Relaxed structures: Si0.03125Ge0.96875/In0.25Al0.75P on Ge(110)

Each layer is strained to the substrate's lattice, and an alloy is one quasirandom cell.

A superlattice of the two layers (Al24Ge62In8P32Si2), relaxed in r2SCAN:
128
Lattice="7.9903 0 0 0 11.3 0 0 0 31.5505" pbc="T T T"
Ge 1.999 4.274 0.934
Ge 5.99 4.281 0.945
Ge 1.956 9.971 0.947
Ge 6.033 9.973 0.918
Si 0 0.086 0.979
Ge 3.993 0.064 0.974
Ge 0.001 5.707 0.977
Ge 3.993 5.712 0.984
Ge 3.995 1.549 2.941
Ge 7.989 1.523 2.919
Ge 0.001 7.194 2.941
Ge 3.994 7.203 2.939
Ge 1.991 2.958 2.982
Ge 5.999 2.96 2.988
Ge 1.993 8.622 2.979
Ge 5.997 8.621 2.959
Ge 0 0.126 4.939
Ge 3.996 0.126 4.941
Ge 0 5.778 4.945
Ge 3.995 5.779 4.943
Ge 1.994 4.36 4.98
Ge 5.996 4.361 4.982
Ge 1.997 10.013 4.98
Ge 5.994 10.01 4.97
Ge 3.997 1.541 6.946
Ge 0.001 7.191 6.947
Ge 3.996 7.198 6.945
Ge -0.001 1.519 6.96
Ge 1.993 2.948 6.975
Ge 5.998 2.949 6.974
Ge 1.994 8.609 6.974
Ge 5.997 8.609 6.974
Si 0 0.127 8.92
Ge 3.997 0.127 8.945
Ge 0.001 5.782 8.95
Ge 3.997 5.783 8.94
Ge 1.999 4.367 8.968
Ge 5.994 4.367 8.964
Ge 1.969 10.042 8.958
Ge 6.024 10.039 8.969
Ge 0.001 1.505 10.881
Ge 3.998 1.536 10.946
Ge 6.003 2.938 10.947
Ge 3.995 7.217 10.921
Ge 1.991 2.935 10.953
Ge 0.003 7.193 10.951
Ge 1.991 8.622 10.952
Ge 6.003 8.62 10.976
Ge 0.003 0.141 12.91
Ge 2.005 4.368 12.941
Ge 5.99 4.381 12.923
Ge 3.994 5.788 12.899
Ge 3.995 0.15 12.963
Ge 0.005 5.787 12.953
Ge 2.003 10.024 12.96
Ge 5.991 10.026 12.996
Ge 7.985 1.56 14.893
Ge 2.029 2.923 14.926
Ge 5.966 2.928 14.89
Ge 2.018 8.505 14.887
Ge 5.976 8.501 14.937
Ge 4.009 1.456 15.035
Ge 0.004 7.112 15.007
Ge 3.995 7.072 14.968
P 2.085 9.793 16.843
P 5.994 4.235 16.856
P 1.999 4.262 16.885
Al 4.012 5.58 16.942
Al 4.02 11.156 16.949
In 7.96 11.199 16.875
Al 7.975 5.583 16.951
P 5.904 9.692 16.981
P 3.995 1.122 18.942
In 2.014 2.702 18.91
In 5.977 2.702 18.903
P 7.891 6.869 18.95
In 2.008 8.312 18.904
Al 5.979 8.303 18.935
P 0 1.203 19.026
P 4.093 6.848 18.953
P 2.005 4.232 20.943
Al 4.008 5.538 20.921
Al 7.974 5.544 20.923
P 5.992 9.755 20.868
Al 4.007 11.141 20.926
Al 7.976 11.15 20.93
P 5.982 4.208 20.952
P 1.994 9.834 20.954
P 7.982 1.407 22.733
P 4.005 1.328 22.811
Al 2.01 2.731 22.784
Al 5.981 2.719 22.782
P 0 6.998 22.812
P 3.993 6.975 22.803
Al 2.01 8.329 22.778
Al 5.977 8.323 22.78
P 1.997 4.218 24.645
P 5.992 4.193 24.634
P 2.096 9.753 24.639
Al 4.009 5.539 24.709
Al 7.974 5.545 24.705
P 5.89 9.665 24.728
Al 4.011 11.142 24.7
In 7.969 11.14 24.737
P 3.995 1.132 26.686
In 2.021 2.726 26.7
In 5.968 2.726 26.706
P 4.095 6.827 26.718
P 7.89 6.864 26.693
In 2.015 8.3 26.704
Al 5.973 8.301 26.684
P 7.989 1.227 26.844
P 5.99 9.749 28.597
P 1.999 4.241 28.736
Al 4.011 5.545 28.717
Al 7.972 5.547 28.681
P 1.998 9.836 28.727
Al 4.01 11.131 28.663
Al 7.973 11.123 28.724
P 5.989 4.209 28.763
P 4 1.357 30.518
P 7.985 1.332 30.597
Al 1.999 2.722 30.561
Al 5.991 2.716 30.591
P 7.989 7.035 30.55
P 3.995 7.053 30.57
Al 1.99 8.396 30.596
Al 5.999 8.398 30.552
